Relaxed point defects in ZnP2 (P21/c)

Each is one defect in a periodic cell, named by the atoms that it adds and removes. Nearby atoms may have rearranged, and its site needn't be the most stable one. Unless it was free, the lattice is the bulk crystal's, which may come from another functional.

One interstitial H atom (HP32Zn16, charge +1), loosely relaxed in r2SCAN:
49
Lattice="7.1992 0 7.3583 1.6121 7.2645 -7.3586 -1.6121 7.2645 7.3586" pbc="T T T"
P 1.681 5.474 -4.427
Zn 1.696 9.007 -4.449
P 3.079 7.128 -4.182
Zn 3.914 6.534 -2
P 5.886 7.715 -1.56
Zn 0.874 1.851 -0.758
P 0.852 5.386 -0.756
P 0.857 12.651 -0.783
Zn 0.877 9.06 -0.748
P 2.252 3.735 -0.509
P 2.213 10.985 -0.467
P 2.175 7.106 -0.423
P 6.674 7.366 0.471
Zn 3.132 4.321 1.647
P 2.975 6.727 1.601
Zn 3.127 11.584 1.698
Zn 4.928 7.945 2.039
P 5.061 3.083 2.106
P 5.06 10.336 2.101
P 0.054 5.477 2.94
Zn 0.08 9.067 2.918
P 1.434 7.149 3.122
P 1.353 3.743 3.198
P 1.384 11.022 3.269
P 5.844 3.47 4.137
P 5.854 10.728 4.125
P 5.765 7.361 4.224
Zn 7.127 5.457 4.471
P 7.17 9.011 4.469
P 2.091 3.827 5.273
Zn 2.19 7.114 5.334
P 2.161 11.405 5.302
H 2.501 5.175 5.36
Zn 4.184 2.826 5.747
Zn 4.141 10.228 5.743
P 4.31 7.814 5.806
P 0.518 7.13 6.965
P 5.048 7.39 7.835
P 4.958 3.497 7.909
P 4.969 10.774 7.921
P 6.357 1.842 8.149
Zn 6.319 5.408 8.15
P 6.359 9.119 8.161
Zn 6.34 12.669 8.167
P 1.358 6.728 8.972
Zn 3.307 7.959 9.403
P 4.154 7.353 11.576
Zn 5.488 5.45 11.814
P 5.548 9.011 11.828

One interstitial H atom (HP32Zn16, charge -1), loosely relaxed in r2SCAN:
49
Lattice="7.1992 0 7.3583 1.6121 7.2645 -7.3586 -1.6121 7.2645 7.3586" pbc="T T T"
P 1.656 5.521 -4.46
Zn 1.692 9.098 -4.425
P 3.06 7.181 -4.238
Zn 3.908 6.596 -2.085
P 5.856 7.83 -1.575
Zn 0.869 1.865 -0.816
P 0.832 5.41 -0.799
P 0.825 12.692 -0.782
Zn 0.899 9.113 -0.746
P 2.227 3.754 -0.567
P 2.184 7.124 -0.55
P 2.234 11.044 -0.531
H 4.382 6.017 0.246
P 6.698 7.467 0.45
P 3.391 6.509 1.189
Zn 3.071 11.613 1.648
Zn 3.014 4.219 1.66
Zn 4.937 8.028 2.03
P 5.024 3.09 2.071
P 5.046 10.401 2.089
P 0.069 5.596 2.935
Zn 0.097 9.031 2.97
P 1.482 7.215 3.183
P 1.346 11.058 3.237
P 1.327 3.824 3.28
P 5.79 3.519 4.096
P 5.821 10.778 4.128
P 5.728 7.405 4.215
Zn 7.093 5.488 4.432
P 7.136 9.052 4.474
P 2.144 4.22 5.301
Zn 2.219 6.641 5.316
P 2.149 11.457 5.26
Zn 4.086 2.979 5.724
Zn 4.088 10.207 5.715
P 4.228 7.795 5.792
P 0.524 7.156 6.912
P 5.056 7.423 7.809
P 4.964 3.564 7.9
P 4.943 10.792 7.895
P 6.388 1.928 8.14
Zn 6.294 12.715 8.131
Zn 6.351 5.457 8.171
P 6.366 9.152 8.166
P 1.323 6.769 8.928
Zn 3.301 7.958 9.378
P 4.121 7.405 11.574
Zn 5.501 5.5 11.787
P 5.497 9.073 11.796

One interstitial H atom (HP32Zn16, atomic moments summing to 0.4 μB), loosely relaxed in r2SCAN:
49
Lattice="7.1992 0 7.3583 1.6121 7.2645 -7.3586 -1.6121 7.2645 7.3586" pbc="T T T"
Zn 1.715 9.012 -4.461
P 1.681 5.469 -4.433
P 3.079 7.118 -4.165
Zn 3.92 6.519 -1.996
P 5.881 7.731 -1.571
Zn 0.887 1.839 -0.757
P 0.85 5.376 -0.755
P 0.858 12.63 -0.774
Zn 0.883 9.058 -0.739
P 2.255 3.732 -0.482
P 2.178 7.097 -0.439
P 2.213 10.975 -0.398
P 6.667 7.376 0.466
Zn 3.141 4.345 1.633
P 2.974 6.733 1.596
Zn 3.124 11.597 1.715
Zn 4.925 7.952 2.035
P 5.061 3.091 2.108
P 5.065 10.344 2.106
P 0.06 5.465 2.926
Zn 0.091 9.06 2.915
P 1.381 3.745 3.138
P 1.439 7.135 3.132
P 1.393 11.023 3.253
P 5.839 3.472 4.145
P 5.861 10.736 4.134
P 5.775 7.373 4.218
Zn 7.135 5.459 4.47
P 7.186 9.021 4.468
P 2.04 3.802 5.273
Zn 2.192 7.1 5.337
P 2.145 11.398 5.306
H 2.455 5.147 5.362
Zn 4.159 2.842 5.744
Zn 4.138 10.231 5.741
P 4.307 7.823 5.795
P 0.522 7.111 6.962
P 5.037 7.398 7.834
P 4.954 3.498 7.9
P 4.968 10.775 7.917
P 6.358 1.845 8.145
Zn 6.31 5.416 8.147
P 6.358 9.119 8.163
Zn 6.335 12.677 8.161
P 1.357 6.725 8.987
Zn 3.3 7.965 9.406
P 4.161 7.36 11.577
Zn 5.515 5.459 11.819
P 5.554 9.019 11.828

One interstitial Li atom (LiP64Zn32, charge +1), relaxed in r2SCAN:
97
Lattice="7.1992 -7.2645 7.3583 7.1992 7.2645 7.3583 -10.4234 -7.2645 7.3589" pbc="T T T"
P 0.023 -1.765 2.904
P 1.442 -0.128 3.153
P -2.973 -3.772 4.122
Zn -1.711 -1.79 4.468
P 2.15 -3.099 5.265
Zn 2.294 -0.702 5.351
Zn -4.701 -4.332 5.709
Zn 4.105 -4.327 5.708
Zn 4.105 2.932 5.712
P 4.24 0.536 5.774
Zn -0.717 -5.423 6.578
P -0.765 -1.868 6.587
P 0.641 -3.517 6.822
P 0.548 -0.144 6.92
P -3.761 -7.125 7.79
P 5.036 -7.121 7.799
P 5.03 0.148 7.802
P -3.869 -3.75 7.892
P 4.941 -3.741 7.894
P 4.936 3.519 7.889
P -2.46 -5.394 8.128
P 6.353 -5.393 8.129
Zn -2.506 -1.839 8.137
Zn 6.287 -1.831 8.137
P 6.344 1.871 8.126
Zn 6.289 5.423 8.134
Li -8.135 -5.321 8.81
P -7.45 -7.817 8.947
P 1.346 -7.797 8.943
P 1.343 -0.534 8.946
Zn 1.482 -2.934 9.003
Zn -5.461 -6.597 9.398
Zn 3.293 -6.563 9.391
P -5.387 -4.158 9.45
Zn 3.287 0.702 9.391
P 3.437 -4.161 9.453
P 3.435 3.104 9.454
P -1.571 -9.031 10.269
Zn -1.52 -5.472 10.255
Zn 7.223 -5.475 10.297
P -1.575 -1.771 10.265
P 7.237 -1.757 10.257
Zn 7.272 1.796 10.257
P -0.166 -7.381 10.499
P -0.17 -0.12 10.499
P 8.639 -0.108 10.511
P -0.257 -3.491 10.592
P 8.555 -3.478 10.591
P 8.544 3.782 10.598
P -4.581 -11.032 11.478
P -4.585 -3.777 11.48
P 4.223 -3.766 11.48
P -4.666 -7.151 11.584
P 4.132 -7.15 11.573
P 4.142 0.12 11.569
Zn -3.305 -9.059 11.816
P -3.266 -5.494 11.801
P 5.525 -5.495 11.833
Zn -3.316 -1.79 11.805
Zn 5.498 -1.789 11.819
P 5.543 1.772 11.811
P 0.547 -10.369 12.617
P 0.537 -3.099 12.616
P 9.355 -3.104 12.622
Zn 0.681 -7.96 12.676
Zn 0.693 -0.702 12.665
Zn 9.489 -0.694 12.693
P 2.626 -6.727 13.131
Zn 2.489 -4.324 13.072
P 2.631 0.534 13.125
P 11.445 0.537 13.13
Zn -2.372 -12.681 13.877
Zn -2.344 -5.415 13.934
P -2.393 -1.867 13.945
P 6.441 -1.866 13.941
P -2.385 -9.123 13.958
Zn 6.486 -5.425 13.95
P -0.968 -10.767 14.179
P -0.975 -3.508 14.175
P 7.843 -3.518 14.178
P -1.066 -7.399 14.261
P -1.062 -0.15 14.264
P 7.749 -0.141 14.276
P 3.429 -7.119 15.154
P 3.339 -3.741 15.251
P 4.74 -5.393 15.486
Zn 4.705 -1.843 15.494
P -0.277 -7.738 16.298
Zn -0.075 -10.069 16.372
Zn -0.142 -2.99 16.364
Zn 8.686 -2.931 16.363
Zn 1.701 -6.554 16.742
P 1.832 -4.157 16.809
Zn 5.686 -5.475 17.604
P 6.941 -3.491 17.952
P 2.52 -7.151 18.925
P 3.928 -5.499 19.135

One interstitial Na atom (NaP64Zn32, charge +1), relaxed in r2SCAN:
97
Lattice="7.1992 -7.2645 7.3583 7.1992 7.2645 7.3583 -10.4234 -7.2645 7.3589" pbc="T T T"
P 0.042 -1.774 2.902
P 1.445 -0.124 3.14
P -2.965 -3.778 4.115
Zn -1.694 -1.799 4.449
P 2.158 -3.104 5.256
Zn 2.298 -0.702 5.318
Zn -4.697 -4.363 5.689
Zn 4.106 -4.331 5.708
Zn 4.111 2.927 5.714
P 4.244 0.529 5.769
Zn -0.691 -5.426 6.555
P -0.747 -1.87 6.571
P 0.656 -3.519 6.818
P 0.562 -0.145 6.91
P -3.782 -7.137 7.796
P 5.04 -7.126 7.795
P 5.039 0.14 7.795
P -3.803 -3.807 7.911
P 4.946 -3.75 7.888
P 4.949 3.515 7.892
P -2.422 -5.452 8.12
P 6.351 -5.399 8.126
Zn -2.444 -1.848 8.144
Zn 6.298 -1.842 8.133
P 6.352 1.862 8.125
Zn 6.309 5.422 8.133
P -7.468 -7.799 8.942
P 1.36 -7.802 8.929
P 1.346 -0.534 8.94
Zn 1.487 -2.934 9.002
Zn -5.515 -6.588 9.395
Zn 3.303 -6.561 9.379
P 3.437 -4.162 9.446
Zn 3.296 0.694 9.378
P 3.44 3.096 9.448
P -5.37 -4.174 9.456
P -1.581 -9.037 10.256
Zn -1.525 -5.454 10.265
Zn 7.27 -5.502 10.254
P -1.565 -1.763 10.279
P 7.226 -1.77 10.267
Zn 7.285 1.794 10.252
P -0.184 -7.374 10.444
P -0.156 -0.115 10.503
P 8.63 -0.126 10.528
P -0.25 -3.487 10.592
P 8.511 -3.509 10.628
P 8.557 3.769 10.591
P -4.576 -11.036 11.48
P -4.575 -3.771 11.481
P 4.231 -3.782 11.473
P 4.141 -7.158 11.562
P -4.667 -7.148 11.575
P 4.141 0.113 11.56
Zn -3.314 -9.055 11.816
P -3.263 -5.496 11.806
P 5.54 -5.508 11.808
Zn -3.308 -1.788 11.822
Zn 5.487 -1.797 11.816
P 5.547 1.762 11.802
P 0.535 -10.369 12.593
Zn 0.622 -7.884 12.577
P 0.54 -3.102 12.619
P 9.36 -3.106 12.627
Zn 0.675 -0.701 12.686
Zn 9.505 -0.705 12.695
P 2.638 -6.726 13.122
Zn 2.494 -4.313 13.059
P 2.635 0.516 13.123
P 11.45 0.533 13.126
Zn -2.335 -12.702 13.938
P -2.376 -9.13 13.946
Zn -2.335 -5.411 13.936
Zn 6.499 -5.43 13.923
P -2.373 -1.869 13.946
P 6.443 -1.87 13.936
P -0.972 -10.783 14.168
P -0.966 -3.518 14.177
P 7.848 -3.52 14.176
P -1.066 -7.405 14.279
P -1.061 -0.145 14.274
P 7.758 -0.149 14.267
Na 1.691 -9.067 14.837
P 3.485 -7.076 15.16
P 3.328 -3.738 15.246
P 4.77 -5.35 15.494
Zn 4.699 -1.844 15.478
P -0.294 -7.789 16.327
Zn 8.697 -2.938 16.349
Zn -0.229 -10.287 16.432
Zn -0.136 -2.934 16.36
Zn 1.68 -6.531 16.769
P 1.825 -4.146 16.811
Zn 5.687 -5.476 17.632
P 6.947 -3.484 17.928
P 2.535 -7.146 18.928
P 3.939 -5.493 19.164

One interstitial B atom (BP32Zn16, charge +3), loosely relaxed in r2SCAN:
49
Lattice="7.1992 0 7.3583 1.6121 7.2645 -7.3586 -1.6121 7.2645 7.3586" pbc="T T T"
P 1.74 5.758 -4.574
Zn 1.766 9.139 -4.396
P 3.19 7.288 -4.019
Zn 4.003 6.574 -1.906
P 6.011 7.733 -1.482
Zn 0.856 2.071 -0.878
P 0.879 5.456 -0.881
Zn 0.891 9.125 -0.802
P 0.871 12.675 -0.826
P 2.288 3.827 -0.598
P 2.197 7.177 -0.464
P 2.261 11.027 -0.457
P 6.959 7.481 0.56
B 0.013 13.675 0.893
P 2.973 6.766 1.548
Zn 3.085 4.371 1.616
Zn 3.129 11.601 1.693
P 4.938 3.059 2.131
Zn 4.927 7.964 2.082
P 5.057 10.364 2.095
P 0.074 5.523 2.89
Zn 0.1 9.117 2.85
P 1.473 7.204 3.112
P 1.323 11.135 3.143
P 1.391 3.83 3.266
P 5.845 3.5 4.093
P 5.819 10.737 4.124
P 5.784 7.391 4.214
Zn 7.127 5.49 4.322
P 7.174 9.057 4.438
Zn 2.602 6.412 5.017
P 2.14 11.474 5.172
P 2.138 4.147 5.311
Zn 3.98 10.1 5.573
Zn 4.158 2.941 5.754
P 4.286 7.745 5.774
Zn 5.802 12.364 7.406
P -0.034 7.26 7.46
P 5.046 7.354 7.809
P 4.704 10.528 7.83
P 4.935 3.578 7.905
Zn 6.386 5.439 8.087
P 6.328 9.105 8.091
P 6.468 2.096 8.176
P 1.362 6.768 9.077
Zn 3.326 7.959 9.386
P 4.18 7.393 11.575
Zn 5.464 5.467 11.703
P 5.565 9.056 11.751

One interstitial B atom (BP32Zn16, charge +1), loosely relaxed in r2SCAN:
49
Lattice="7.1992 0 7.3583 1.6121 7.2645 -7.3586 -1.6121 7.2645 7.3586" pbc="T T T"
P 1.667 5.407 -4.374
Zn 1.798 8.949 -4.367
P 3.087 7.036 -4.154
Zn 3.887 6.523 -1.966
P 5.904 7.748 -1.574
Zn 0.986 1.717 -0.78
P 0.905 12.604 -0.797
Zn 0.865 9.029 -0.733
P 2.36 3.603 -0.486
P 0.807 5.149 -0.542
P 2.294 10.932 -0.491
P 2.072 6.995 -0.379
P 6.688 7.307 0.441
P 2.987 6.735 1.593
Zn 3.172 4.331 1.689
Zn 3.178 11.535 1.663
Zn 4.993 7.988 1.982
P 5.271 10.42 2.024
P 5.122 3.202 2.128
P 0.142 5.191 2.786
Zn 0.03 8.955 2.842
P 1.357 7.003 3.04
P 1.391 10.94 3.248
P 1.55 3.608 3.329
P 5.912 3.486 4.145
P 5.947 10.759 4.081
P 5.801 7.372 4.179
P 7.206 9.019 4.471
Zn 7.13 5.439 4.613
Zn 2.243 6.513 5.242
P 2.138 11.399 5.273
P 2.253 4.1 5.37
P 4.086 7.986 5.427
Zn 4.167 10.381 5.602
Zn 4.268 2.932 5.767
P 0.623 7.038 6.926
P 4.477 7.873 7.546
P 5.387 3.417 7.948
Zn 5.552 6.084 7.919
P 4.959 10.885 7.865
P 6.216 9.136 8.064
P 6.523 1.602 8.186
Zn 6.405 12.665 8.174
B 6.884 4.722 8.336
P 1.349 6.678 8.993
Zn 3.094 8.132 9.5
P 4.173 7.36 11.539
Zn 5.6 5.447 11.738
P 5.578 9.001 11.829

One interstitial B atom (BP32Zn16, charge +2, atomic moments summing to 0.6 μB), loosely relaxed in r2SCAN:
49
Lattice="7.1992 0 7.3583 1.6121 7.2645 -7.3586 -1.6121 7.2645 7.3586" pbc="T T T"
P 1.667 5.408 -4.376
Zn 1.834 8.963 -4.365
P 3.089 7.034 -4.16
Zn 3.884 6.52 -1.969
P 5.893 7.747 -1.568
Zn 1.021 1.708 -0.784
P 0.907 12.6 -0.797
Zn 0.907 9.007 -0.737
P 2.358 3.608 -0.48
P 0.803 5.152 -0.544
P 2.294 10.928 -0.495
P 2.081 6.984 -0.373
P 6.679 7.285 0.44
P 2.992 6.734 1.599
Zn 3.18 4.34 1.687
Zn 3.18 11.533 1.661
Zn 4.982 7.99 1.985
P 5.269 10.42 2.025
P 5.12 3.202 2.135
P 0.139 5.198 2.787
Zn 0.053 8.962 2.84
P 1.358 7.004 3.038
P 1.391 10.943 3.24
P 1.554 3.622 3.33
P 5.915 3.497 4.147
P 5.951 10.775 4.078
P 5.803 7.367 4.187
P 7.186 9.027 4.46
Zn 7.14 5.443 4.614
Zn 2.241 6.514 5.237
P 2.127 11.401 5.269
P 2.254 4.105 5.371
P 4.076 7.995 5.41
Zn 4.151 10.385 5.596
Zn 4.255 2.923 5.78
P 0.629 7.028 6.931
P 4.466 7.869 7.528
Zn 5.529 6.08 7.942
P 4.963 10.886 7.873
P 5.392 3.416 7.954
P 6.198 9.129 8.04
P 6.501 1.585 8.183
Zn 6.415 12.66 8.174
B 6.878 4.728 8.337
P 1.357 6.673 8.994
Zn 3.083 8.136 9.51
P 4.167 7.354 11.548
Zn 5.61 5.459 11.744
P 5.558 9.006 11.827

One interstitial Fe atom (FeP32Zn16, charge +2), loosely relaxed in r2SCAN:
49
Lattice="7.1992 0 7.3583 1.6121 7.2645 -7.3586 -1.6121 7.2645 7.3586" pbc="T T T"
P 1.651 5.47 -4.429
Zn 1.712 9.057 -4.434
P 3.041 7.135 -4.181
Zn 4.043 6.474 -2.103
P 5.898 7.756 -1.599
Zn 0.903 1.86 -0.772
P 0.884 5.544 -0.812
Zn 0.904 9.09 -0.814
P 0.849 12.677 -0.814
P 2.24 7.19 -0.627
P 2.221 3.797 -0.5
P 2.221 11.012 -0.527
P 6.642 7.358 0.444
Fe 0.782 6.975 1.04
Zn 3.132 4.333 1.661
P 2.945 6.705 1.744
Zn 3.087 11.592 1.652
P 5.085 3.098 2.05
Zn 4.884 7.981 1.98
P 5.029 10.359 2.075
P 0.142 5.536 2.866
Zn 0.125 9.07 2.958
P 1.384 3.76 3.238
P 1.508 7.176 3.313
P 1.372 11.037 3.264
P 5.82 3.469 4.1
P 5.819 10.76 4.105
P 5.729 7.377 4.185
Zn 7.033 5.456 4.428
P 7.114 9.029 4.434
P 2.138 4.134 5.292
P 2.14 11.391 5.31
Zn 2.313 6.496 5.512
Zn 4.082 2.884 5.673
P 4.216 7.807 5.734
Zn 4.111 10.206 5.731
P 0.54 7.136 6.95
P 4.968 7.383 7.754
P 4.937 3.423 7.873
P 5.021 10.731 7.904
P 6.359 1.803 8.147
Zn 6.093 5.378 8.091
Zn 6.324 12.667 8.128
P 6.388 8.969 8.153
P 1.315 6.726 8.968
Zn 3.231 7.985 9.429
P 4.167 7.377 11.55
Zn 5.5 5.458 11.746
P 5.542 9.044 11.809

One interstitial Fe atom (FeP32Zn16, charge +4), loosely relaxed in r2SCAN:
49
Lattice="7.1992 0 7.3583 1.6121 7.2645 -7.3586 -1.6121 7.2645 7.3586" pbc="T T T"
Fe 2.153 6.995 -6.345
P 1.696 5.595 -4.457
Zn 1.75 9.128 -4.358
P 3.083 7.215 -4.157
Zn 3.979 6.505 -1.893
P 5.897 7.787 -1.592
Zn 0.933 1.882 -0.851
P 0.847 5.443 -0.823
Zn 0.912 9.126 -0.781
P 0.89 12.811 -0.809
P 2.231 3.788 -0.562
P 2.162 7.16 -0.472
P 2.208 11.063 -0.535
P 6.674 7.376 0.449
Zn 3.094 4.364 1.614
P 2.946 6.75 1.554
Zn 3.102 11.599 1.606
P 5.055 10.382 2.024
P 4.99 3.099 2.069
Zn 4.844 8.004 2.055
P 0.051 5.498 2.915
Zn 0.116 9.09 2.9
P 1.437 7.171 3.114
P 1.388 3.809 3.238
P 1.359 11.081 3.184
P 5.808 3.514 4.081
P 5.801 10.779 4.081
P 5.751 7.396 4.202
Zn 7.059 5.475 4.41
P 7.096 9.086 4.433
Zn 2.42 6.486 5.184
P 2.121 11.425 5.233
P 2.139 4.146 5.294
Zn 4.033 10.161 5.627
Zn 4.109 2.938 5.715
P 4.24 7.782 5.745
P 0.636 7.211 6.795
P 4.986 7.332 7.776
P 4.881 10.658 7.849
P 5.024 3.494 7.915
Zn 6.328 5.427 8.127
P 6.295 9.036 8.116
Zn 6.061 12.537 8.131
P 6.39 1.773 8.158
P 1.308 6.723 8.898
Zn 3.233 8.001 9.356
P 4.133 7.386 11.536
Zn 5.447 5.481 11.772
P 5.495 9.066 11.766

One interstitial Fe atom (FeP32Zn16, atomic moments summing to 2.1 μB), loosely relaxed in r2SCAN:
49
Lattice="7.1992 0 7.3583 1.6121 7.2645 -7.3586 -1.6121 7.2645 7.3586" pbc="T T T"
P 1.652 5.495 -4.442
Zn 1.701 9.074 -4.445
P 3.056 7.156 -4.225
Zn 3.972 6.516 -2.11
P 5.853 7.79 -1.584
Zn 0.889 1.864 -0.801
P 0.82 5.452 -0.812
Zn 0.907 9.112 -0.833
P 0.821 12.677 -0.795
P 2.238 7.136 -0.582
P 2.225 3.784 -0.541
P 2.222 11.027 -0.535
P 6.638 7.397 0.45
Fe 0.735 7.037 1.105
Zn 3.095 4.375 1.629
P 2.993 6.753 1.586
Zn 3.075 11.6 1.638
Zn 4.88 8.005 2.017
P 5.048 3.117 2.053
P 5.028 10.379 2.079
P 0.028 5.535 2.939
Zn 0.095 9.058 2.954
P 1.36 3.802 3.237
P 1.363 11.044 3.249
P 1.475 7.155 3.273
P 5.8 3.498 4.101
P 5.804 10.758 4.111
P 5.727 7.396 4.196
Zn 7.061 5.485 4.428
P 7.128 9.047 4.434
P 2.133 4.156 5.275
P 2.153 11.417 5.283
Zn 2.312 6.523 5.432
Zn 4.081 2.93 5.693
Zn 4.103 10.193 5.734
P 4.248 7.788 5.783
P 0.531 7.135 6.913
P 5.032 7.405 7.818
P 4.939 3.467 7.879
P 4.979 10.771 7.902
P 6.365 1.842 8.131
Zn 6.193 5.347 8.121
P 6.416 9.083 8.142
Zn 6.307 12.692 8.141
P 1.325 6.745 8.931
Zn 3.265 7.988 9.39
P 4.123 7.396 11.565
Zn 5.448 5.474 11.792
P 5.515 9.059 11.796

One interstitial Fe atom (FeP32Zn16, charge -2, atomic moments summing to 3.3 μB), loosely relaxed in r2SCAN:
49
Lattice="7.1992 0 7.3583 1.6121 7.2645 -7.3586 -1.6121 7.2645 7.3586" pbc="T T T"
P 1.671 5.365 -4.412
Zn 1.731 9.113 -4.363
P 2.991 7.104 -4.272
Zn 3.847 6.568 -2.172
P 5.815 7.784 -1.768
Zn 0.811 1.803 -0.841
P 0.788 5.382 -0.801
Zn 0.856 9.083 -0.76
P 0.789 12.669 -0.8
P 2.173 3.705 -0.572
P 2.147 7.091 -0.62
P 2.206 11.016 -0.538
Fe 5.505 6.311 -0.116
P 3.48 6.487 1.01
P 6.935 7.413 1.21
Zn 3.023 4.257 1.609
Zn 3.06 11.587 1.634
P 4.987 3.068 2.065
Zn 4.825 8.021 2.102
P 5.021 10.372 2.087
P 0.06 5.534 2.961
Zn 0.084 8.988 2.975
P 1.444 7.165 3.233
P 1.384 3.814 3.304
P 1.405 10.964 3.271
P 5.746 3.468 4.098
P 5.682 7.372 4.224
P 5.78 10.741 4.151
Zn 7.047 5.442 4.423
P 7.098 9.022 4.467
P 2.15 4.208 5.339
P 2.139 11.404 5.3
Zn 2.209 6.623 5.355
Zn 4.059 2.869 5.718
Zn 4.067 10.143 5.742
P 4.215 7.757 5.835
P 0.489 7.125 6.907
P 5.043 7.4 7.838
P 4.936 3.503 7.895
P 4.907 10.794 7.894
P 6.437 1.948 8.21
Zn 6.324 5.413 8.197
P 6.356 9.128 8.174
Zn 6.37 12.611 8.2
P 1.283 6.733 8.92
Zn 3.264 7.946 9.315
P 4.096 7.357 11.428
Zn 5.456 5.467 11.767
P 5.46 9.019 11.767

One interstitial Fe atom (FeP32Zn16, charge -1, atomic moments summing to 1.3 μB), loosely relaxed in r2SCAN:
49
Lattice="7.1992 0 7.3583 1.6121 7.2645 -7.3586 -1.6121 7.2645 7.3586" pbc="T T T"
P 1.643 5.492 -4.435
Zn 1.696 9.066 -4.443
P 3.048 7.149 -4.207
Zn 3.965 6.515 -2.099
P 5.86 7.788 -1.591
Zn 0.895 1.868 -0.809
P 0.827 5.48 -0.772
Zn 0.913 9.097 -0.822
P 0.819 12.685 -0.793
P 2.261 7.16 -0.593
P 2.214 3.79 -0.525
P 2.21 11.025 -0.532
P 6.638 7.394 0.45
Fe 0.834 7.057 1.139
Zn 3.094 4.395 1.644
P 2.993 6.762 1.604
Zn 3.072 11.602 1.639
P 5.049 3.12 2.046
Zn 4.876 8.004 2.018
P 5.034 10.381 2.069
P 0.022 5.537 2.909
Zn 0.112 9.042 2.942
P 1.34 3.795 3.232
P 1.472 7.16 3.296
P 1.358 11.043 3.253
P 5.798 3.501 4.096
P 5.801 10.766 4.104
P 5.727 7.399 4.194
P 7.124 9.055 4.438
Zn 7.071 5.488 4.469
P 2.123 4.154 5.275
P 2.145 11.419 5.291
Zn 2.291 6.52 5.408
Zn 4.083 2.933 5.695
P 4.212 7.8 5.747
Zn 4.1 10.202 5.728
P 0.538 7.136 6.905
P 4.972 7.388 7.788
P 4.957 3.477 7.874
P 5.003 10.721 7.903
P 6.371 1.838 8.125
Zn 6.191 5.397 8.115
P 6.437 8.981 8.14
Zn 6.294 12.668 8.14
P 1.309 6.749 8.936
Zn 3.253 7.992 9.378
P 4.128 7.4 11.552
Zn 5.467 5.478 11.782
P 5.517 9.065 11.79

One interstitial Fe atom (FeP32Zn16, charge +1, atomic moments summing to 2.8 μB), relaxed in r2SCAN:
49
Lattice="7.1992 0 7.3583 1.6121 7.2645 -7.3586 -1.6121 7.2645 7.3586" pbc="T T T"
P 1.667 5.477 -4.443
Zn 1.708 9.049 -4.442
P 3.063 7.137 -4.199
Zn 4.027 6.483 -2.107
P 5.885 7.765 -1.586
P 0.849 5.422 -0.852
Zn 0.905 9.112 -0.863
Zn 0.889 1.835 -0.783
P 0.833 12.667 -0.796
P 2.21 7.132 -0.637
P 2.233 3.756 -0.527
P 2.222 11.01 -0.527
P 6.635 7.367 0.457
Fe 0.726 7.09 1.092
Zn 3.103 4.353 1.637
Zn 3.087 11.592 1.64
P 2.941 6.742 1.66
Zn 4.876 7.99 2.013
P 5.063 3.102 2.053
P 5.032 10.369 2.066
P 0.077 5.516 2.943
Zn 0.12 9.063 2.985
P 1.382 3.769 3.243
P 1.487 7.15 3.344
P 1.384 11.034 3.255
P 5.806 3.481 4.102
P 5.81 10.757 4.096
P 5.734 7.382 4.19
Zn 7.059 5.463 4.394
P 7.123 9.045 4.418
P 2.142 4.125 5.293
P 2.159 11.391 5.299
Zn 2.342 6.479 5.506
Zn 4.095 2.899 5.695
Zn 4.127 10.192 5.738
P 4.252 7.783 5.768
P 0.543 7.119 6.933
P 4.999 7.378 7.805
P 4.955 3.442 7.879
P 5.009 10.749 7.918
P 6.367 1.807 8.143
Zn 6.198 5.349 8.093
P 6.413 9.021 8.137
Zn 6.326 12.678 8.141
P 1.328 6.731 8.953
Zn 3.255 7.98 9.4
P 4.145 7.383 11.554
Zn 5.468 5.465 11.791
P 5.525 9.051 11.806

One interstitial Fe atom (FeP32Zn16, charge +3, atomic moments summing to 4.1 μB), loosely relaxed in r2SCAN:
49
Lattice="7.1992 0 7.3583 1.6121 7.2645 -7.3586 -1.6121 7.2645 7.3586" pbc="T T T"
P 1.672 5.474 -4.439
Zn 1.734 9.049 -4.432
P 3.066 7.134 -4.205
Zn 4.04 6.47 -2.126
P 5.87 7.772 -1.592
Zn 0.905 9.13 -0.881
P 0.852 5.418 -0.834
P 0.842 12.673 -0.801
Zn 0.926 1.827 -0.747
P 2.217 7.144 -0.639
P 2.244 3.757 -0.517
P 2.223 11.013 -0.533
P 6.633 7.345 0.438
Fe 0.747 7.147 1.065
Zn 3.107 4.299 1.65
Zn 3.086 11.592 1.636
P 2.956 6.712 1.675
Zn 4.893 7.98 2.008
P 5.068 3.085 2.065
P 5.016 10.359 2.06
P 0.085 5.503 2.933
Zn 0.108 9.094 3.001
P 1.381 3.768 3.245
P 1.477 7.159 3.326
P 1.385 11.036 3.253
P 5.808 3.49 4.108
P 5.803 10.768 4.079
P 5.743 7.37 4.191
Zn 7.064 5.461 4.394
P 7.099 9.056 4.402
P 2.136 4.135 5.289
P 2.155 11.39 5.294
Zn 2.351 6.482 5.517
Zn 4.073 2.901 5.682
Zn 4.113 10.184 5.731
P 4.263 7.778 5.767
P 0.551 7.117 6.937
P 5.028 7.379 7.802
P 4.934 3.443 7.876
P 4.986 10.777 7.912
P 6.325 1.793 8.141
Zn 6.198 5.329 8.111
P 6.372 9.078 8.131
Zn 6.336 12.682 8.143
P 1.335 6.721 8.954
Zn 3.257 7.965 9.402
P 4.148 7.378 11.574
Zn 5.465 5.464 11.792
P 5.504 9.054 11.842
